Relaxed structures from a DFT study of CH3C(O)CHCHC(CC)CC adsorbed on Ru(10-11)

They can include metastable forms and reference structures, such as a clean host or a free molecule. Learned potentials proposed many of the starting structures, and made any amorphous part.

A slab (C9H5ORu96), relaxed in rev-vdW-DF2 with the first 48 atoms held:
111
Lattice="12.7002 0 0 -2.2867 12.4927 0 0 0 22.5" pbc="T T F"
Ru -0.196 1.928 6
Ru 6.154 1.928 6
Ru 1.54 4.01 6
Ru 7.89 4.01 6
Ru 3.275 6.092 6
Ru 9.625 6.092 6
Ru -1.339 8.174 6
Ru 5.011 8.174 6
Ru 0.396 10.256 6
Ru 6.746 10.256 6
Ru 2.132 12.338 6
Ru 8.482 12.338 6
Ru 2.401 1.528 6.343
Ru 8.751 1.528 6.343
Ru 4.136 3.61 6.343
Ru 10.486 3.61 6.343
Ru -0.478 5.692 6.343
Ru 5.872 5.692 6.343
Ru 1.257 7.774 6.343
Ru 7.607 7.774 6.343
Ru 2.993 9.856 6.343
Ru 9.343 9.856 6.343
Ru -1.622 11.938 6.343
Ru 4.728 11.938 6.343
Ru 4.419 1.61 8.058
Ru 10.769 1.61 8.058
Ru -0.196 3.692 8.058
Ru 6.154 3.692 8.058
Ru 1.54 5.774 8.058
Ru 7.89 5.774 8.058
Ru 3.275 7.856 8.058
Ru 9.625 7.856 8.058
Ru -1.339 9.939 8.058
Ru 5.011 9.939 8.058
Ru 0.396 12.021 8.058
Ru 6.746 12.021 8.058
Ru 0.665 1.21 8.401
Ru 7.015 1.21 8.401
Ru 2.401 3.292 8.401
Ru 8.751 3.292 8.401
Ru 4.136 5.374 8.401
Ru 10.486 5.374 8.401
Ru -0.478 7.456 8.401
Ru 5.872 7.456 8.401
Ru 1.257 9.539 8.401
Ru 7.607 9.539 8.401
Ru 2.993 11.621 8.401
Ru 9.343 11.621 8.401
Ru 2.656 1.321 10.137
Ru 9.023 1.302 10.148
Ru -0.195 5.465 10.127
Ru 3.284 9.636 10.136
Ru 9.601 9.641 10.129
Ru -1.364 11.721 10.112
Ru 4.395 3.375 10.159
Ru 10.764 3.384 10.15
Ru 6.153 5.453 10.15
Ru 1.534 7.512 10.159
Ru 7.882 7.55 10.152
Ru 4.995 11.709 10.15
Ru 5.251 0.88 10.508
Ru 11.617 0.905 10.469
Ru 0.669 3.002 10.507
Ru 6.999 2.967 10.479
Ru 2.384 5.059 10.465
Ru 8.748 5.069 10.479
Ru 4.145 7.161 10.451
Ru 10.495 7.159 10.495
Ru -0.495 9.217 10.474
Ru 5.854 9.229 10.476
Ru 1.251 11.332 10.467
Ru 7.584 11.31 10.473
Ru 7.324 0.949 12.147
Ru 0.928 0.969 12.136
Ru 9.047 3.044 12.136
Ru 4.471 5.119 12.116
Ru 10.816 5.107 12.141
Ru 6.196 7.187 12.122
Ru 1.562 9.272 12.119
Ru 7.875 9.29 12.141
Ru 9.604 11.403 12.126
Ru 2.7 3.067 12.222
Ru -0.164 7.199 12.259
Ru 3.315 11.343 12.281
Ru 9.883 0.593 12.427
Ru 5.301 2.645 12.421
Ru 11.595 2.643 12.429
Ru 7.028 4.733 12.421
Ru 8.751 6.818 12.423
Ru 4.226 8.872 12.427
Ru 5.894 10.999 12.432
Ru 3.547 0.614 12.496
Ru 0.631 4.708 12.505
Ru 10.398 8.886 12.47
Ru -0.489 11.037 12.498
Ru 2.507 6.766 12.563
C 1.393 11.289 13.411
C -0.654 9.284 13.472
C 0.41 8.507 13.85
C 2.193 10.287 13.933
O 2.067 4.173 13.999
C 1.771 8.903 14.248
C 2.861 5.263 14.317
C 2.698 7.789 14.511
C 2.117 6.47 14.62
H 4.655 4.075 14.722
H 1.055 6.37 14.865
H 3.716 8.018 14.857
C 4.094 4.929 15.131
H 4.772 5.79 15.21
H 3.75 4.657 16.145

A slab (C9H5ORu96), relaxed in rev-vdW-DF2 with the first 48 atoms held:
111
Lattice="12.7002 0 0 -2.2867 12.4927 0 0 0 22.5" pbc="T T F"
Ru -0.196 1.928 6
Ru 6.154 1.928 6
Ru 1.54 4.01 6
Ru 7.89 4.01 6
Ru 3.275 6.092 6
Ru 9.625 6.092 6
Ru -1.339 8.174 6
Ru 5.011 8.174 6
Ru 0.396 10.256 6
Ru 6.746 10.256 6
Ru 2.132 12.338 6
Ru 8.482 12.338 6
Ru 2.401 1.528 6.343
Ru 8.751 1.528 6.343
Ru 4.136 3.61 6.343
Ru 10.486 3.61 6.343
Ru -0.478 5.692 6.343
Ru 5.872 5.692 6.343
Ru 1.257 7.774 6.343
Ru 7.607 7.774 6.343
Ru 2.993 9.856 6.343
Ru 9.343 9.856 6.343
Ru -1.622 11.938 6.343
Ru 4.728 11.938 6.343
Ru 4.419 1.61 8.058
Ru 10.769 1.61 8.058
Ru -0.196 3.692 8.058
Ru 6.154 3.692 8.058
Ru 1.54 5.774 8.058
Ru 7.89 5.774 8.058
Ru 3.275 7.856 8.058
Ru 9.625 7.856 8.058
Ru -1.339 9.939 8.058
Ru 5.011 9.939 8.058
Ru 0.396 12.021 8.058
Ru 6.746 12.021 8.058
Ru 0.665 1.21 8.401
Ru 7.015 1.21 8.401
Ru 2.401 3.292 8.401
Ru 8.751 3.292 8.401
Ru 4.136 5.374 8.401
Ru 10.486 5.374 8.401
Ru -0.478 7.456 8.401
Ru 5.872 7.456 8.401
Ru 1.257 9.539 8.401
Ru 7.607 9.539 8.401
Ru 2.993 11.621 8.401
Ru 9.343 11.621 8.401
Ru 2.657 1.307 10.139
Ru 9.057 1.308 10.144
Ru 4.401 3.384 10.145
Ru 6.133 5.476 10.148
Ru 7.887 7.545 10.148
Ru 3.26 9.62 10.129
Ru -1.342 11.711 10.142
Ru 5 11.71 10.102
Ru 10.76 3.374 10.155
Ru -0.201 5.457 10.15
Ru 1.536 7.543 10.165
Ru 9.614 9.635 10.177
Ru 5.254 0.907 10.446
Ru 11.644 0.885 10.479
Ru 0.659 2.975 10.492
Ru 7.004 2.993 10.465
Ru 2.388 5.072 10.487
Ru 8.738 5.074 10.48
Ru 4.124 7.145 10.49
Ru 10.477 7.149 10.475
Ru -0.471 9.233 10.492
Ru 5.862 9.22 10.466
Ru 1.261 11.279 10.509
Ru 7.592 11.32 10.457
Ru 7.314 0.993 12.103
Ru 9.036 3.072 12.14
Ru 4.435 5.109 12.14
Ru 10.788 5.121 12.136
Ru -0.208 7.172 12.125
Ru 6.18 7.186 12.144
Ru 3.273 11.428 12.124
Ru 0.986 0.965 12.153
Ru 2.699 3.045 12.151
Ru 1.531 9.263 12.212
Ru 7.932 9.294 12.213
Ru 9.624 11.356 12.241
Ru 11.612 2.665 12.43
Ru 0.647 4.73 12.429
Ru 7.001 4.75 12.422
Ru 8.747 6.827 12.429
Ru 10.514 8.888 12.432
Ru 5.875 10.946 12.421
Ru -0.51 10.999 12.427
Ru 3.556 0.583 12.521
Ru 9.915 0.664 12.517
Ru 5.277 2.672 12.483
Ru 2.382 6.82 12.471
Ru 4.171 8.931 12.483
C 5.558 0.657 13.43
C 7.865 11.141 13.412
C 6.736 0.079 13.851
C 6.875 11.933 14.018
O 2.026 8.127 14.12
C 5.45 11.627 14.374
C 3.341 8.359 14.469
C 3.745 9.747 14.466
H 2.93 10.485 14.477
C 5.103 10.226 14.589
H 3.739 6.309 15.031
H 5.889 9.569 14.966
C 3.96 7.329 15.376
H 5.052 7.442 15.421
H 3.55 7.453 16.394

A slab (C9H5ORu96), relaxed in rev-vdW-DF2 with the first 48 atoms held:
111
Lattice="12.7002 0 0 -2.2867 12.4927 0 0 0 22.5" pbc="T T F"
Ru -0.196 1.928 6
Ru 6.154 1.928 6
Ru 1.54 4.01 6
Ru 7.89 4.01 6
Ru 3.275 6.092 6
Ru 9.625 6.092 6
Ru -1.339 8.174 6
Ru 5.011 8.174 6
Ru 0.396 10.256 6
Ru 6.746 10.256 6
Ru 2.132 12.338 6
Ru 8.482 12.338 6
Ru 2.401 1.528 6.343
Ru 8.751 1.528 6.343
Ru 4.136 3.61 6.343
Ru 10.486 3.61 6.343
Ru -0.478 5.692 6.343
Ru 5.872 5.692 6.343
Ru 1.257 7.774 6.343
Ru 7.607 7.774 6.343
Ru 2.993 9.856 6.343
Ru 9.343 9.856 6.343
Ru -1.622 11.938 6.343
Ru 4.728 11.938 6.343
Ru 4.419 1.61 8.058
Ru 10.769 1.61 8.058
Ru -0.196 3.692 8.058
Ru 6.154 3.692 8.058
Ru 1.54 5.774 8.058
Ru 7.89 5.774 8.058
Ru 3.275 7.856 8.058
Ru 9.625 7.856 8.058
Ru -1.339 9.939 8.058
Ru 5.011 9.939 8.058
Ru 0.396 12.021 8.058
Ru 6.746 12.021 8.058
Ru 0.665 1.21 8.401
Ru 7.015 1.21 8.401
Ru 2.401 3.292 8.401
Ru 8.751 3.292 8.401
Ru 4.136 5.374 8.401
Ru 10.486 5.374 8.401
Ru -0.478 7.456 8.401
Ru 5.872 7.456 8.401
Ru 1.257 9.539 8.401
Ru 7.607 9.539 8.401
Ru 2.993 11.621 8.401
Ru 9.343 11.621 8.401
Ru 2.678 1.308 10.145
Ru 6.143 5.434 10.142
Ru -0.199 5.468 10.147
Ru 1.511 7.575 10.058
Ru 7.898 7.554 10.13
Ru 3.25 9.628 10.098
Ru 9.608 9.622 10.148
Ru 9.034 1.278 10.155
Ru 4.42 3.381 10.182
Ru 10.776 3.376 10.152
Ru -1.348 11.715 10.157
Ru 4.998 11.71 10.167
Ru 5.265 0.919 10.492
Ru 11.632 0.893 10.487
Ru 0.676 3.001 10.509
Ru 7.001 2.965 10.463
Ru 2.404 5.078 10.482
Ru 8.743 5.067 10.459
Ru 4.116 7.133 10.463
Ru 10.475 7.138 10.475
Ru -0.507 9.242 10.471
Ru 5.863 9.246 10.459
Ru 1.252 11.321 10.475
Ru 7.589 11.282 10.519
Ru 7.351 0.898 12.145
Ru 9.091 3.018 12.113
Ru 10.811 5.107 12.135
Ru -0.213 7.225 12.129
Ru 6.177 7.201 12.074
Ru 1.545 9.32 12.125
Ru 3.296 11.347 12.133
Ru 9.647 11.365 12.149
Ru 0.969 0.958 12.152
Ru 2.732 3.061 12.249
Ru 4.545 5.101 12.308
Ru 7.861 9.25 12.253
Ru 3.523 0.578 12.413
Ru 9.911 0.565 12.434
Ru 11.632 2.654 12.43
Ru 8.805 6.82 12.407
Ru 2.272 6.937 12.434
Ru 10.459 8.908 12.425
Ru -0.487 11.002 12.435
Ru 5.33 2.533 12.547
Ru 0.669 4.711 12.504
Ru 7.196 4.726 12.518
Ru 4.114 8.884 12.498
Ru 5.868 10.95 12.528
C 2.577 4.883 13.401
C 6.016 8.79 13.487
C 3.294 6.018 13.845
C 5.17 7.714 13.85
C 4.677 6.355 14.194
O 6.366 2.569 14.287
C 7.258 3.556 14.523
C 5.387 5.139 14.5
C 6.808 4.923 14.629
H 8.97 2.246 14.779
H 4.751 4.335 14.886
H 7.454 5.666 15.105
C 8.501 3.122 15.255
H 9.236 3.935 15.321
H 8.205 2.822 16.276

A slab (C9H5ORu96), relaxed in rev-vdW-DF2 with the first 48 atoms held:
111
Lattice="12.7002 0 0 -2.2867 12.4927 0 0 0 22.5" pbc="T T F"
Ru -0.196 1.928 6
Ru 6.154 1.928 6
Ru 1.54 4.01 6
Ru 7.89 4.01 6
Ru 3.275 6.092 6
Ru 9.625 6.092 6
Ru -1.339 8.174 6
Ru 5.011 8.174 6
Ru 0.396 10.256 6
Ru 6.746 10.256 6
Ru 2.132 12.338 6
Ru 8.482 12.338 6
Ru 2.401 1.528 6.343
Ru 8.751 1.528 6.343
Ru 4.136 3.61 6.343
Ru 10.486 3.61 6.343
Ru -0.478 5.692 6.343
Ru 5.872 5.692 6.343
Ru 1.257 7.774 6.343
Ru 7.607 7.774 6.343
Ru 2.993 9.856 6.343
Ru 9.343 9.856 6.343
Ru -1.622 11.938 6.343
Ru 4.728 11.938 6.343
Ru 4.419 1.61 8.058
Ru 10.769 1.61 8.058
Ru -0.196 3.692 8.058
Ru 6.154 3.692 8.058
Ru 1.54 5.774 8.058
Ru 7.89 5.774 8.058
Ru 3.275 7.856 8.058
Ru 9.625 7.856 8.058
Ru -1.339 9.939 8.058
Ru 5.011 9.939 8.058
Ru 0.396 12.021 8.058
Ru 6.746 12.021 8.058
Ru 0.665 1.21 8.401
Ru 7.015 1.21 8.401
Ru 2.401 3.292 8.401
Ru 8.751 3.292 8.401
Ru 4.136 5.374 8.401
Ru 10.486 5.374 8.401
Ru -0.478 7.456 8.401
Ru 5.872 7.456 8.401
Ru 1.257 9.539 8.401
Ru 7.607 9.539 8.401
Ru 2.993 11.621 8.401
Ru 9.343 11.621 8.401
Ru 4.419 3.365 10.11
Ru 7.891 7.54 10.127
Ru 1.518 7.559 10.115
Ru 2.676 1.275 10.17
Ru 9.018 1.297 10.162
Ru 10.749 3.383 10.156
Ru -0.205 5.475 10.152
Ru 6.174 5.47 10.158
Ru 3.259 9.63 10.152
Ru 9.62 9.626 10.155
Ru -1.341 11.704 10.155
Ru 4.996 11.72 10.161
Ru 5.257 0.892 10.477
Ru 11.614 0.895 10.476
Ru 0.666 2.982 10.48
Ru 7.013 2.998 10.474
Ru 2.394 5.072 10.466
Ru 8.739 5.071 10.479
Ru 10.474 7.149 10.478
Ru 4.124 7.153 10.465
Ru -0.485 9.223 10.491
Ru 5.855 9.232 10.488
Ru 1.247 11.289 10.479
Ru 7.596 11.31 10.481
Ru 0.921 0.939 12.142
Ru 2.687 3.047 12.136
Ru 9.085 3.041 12.134
Ru 4.468 5.097 12.087
Ru 10.778 5.136 12.14
Ru 1.572 9.265 12.143
Ru 7.913 9.294 12.135
Ru 3.278 11.357 12.149
Ru 9.65 11.354 12.14
Ru 7.319 0.952 12.171
Ru -0.152 7.203 12.151
Ru 6.171 7.244 12.201
Ru 9.916 0.565 12.429
Ru 11.628 2.658 12.422
Ru 0.629 4.735 12.41
Ru 8.741 6.857 12.418
Ru 10.472 8.893 12.432
Ru -0.489 10.979 12.431
Ru 5.88 10.989 12.426
Ru 3.492 0.549 12.547
Ru 5.301 2.598 12.47
Ru 4.177 8.959 12.499
Ru 7.089 4.744 12.614
Ru 2.368 6.741 12.558
C 4.422 7.138 13.368
C 3.623 2.151 13.803
C 3.937 3.46 13.936
C 3.785 6.013 13.906
O 6.583 1.881 14.043
C 4.509 4.761 14.224
C 5.952 4.976 14.525
C 7.353 2.74 14.665
C 7.079 4.127 14.811
H 6.106 5.988 14.912
H 8.818 1.197 15.013
C 8.495 2.153 15.449
H 7.868 4.642 15.366
H 9.349 2.84 15.508
H 8.136 1.959 16.477
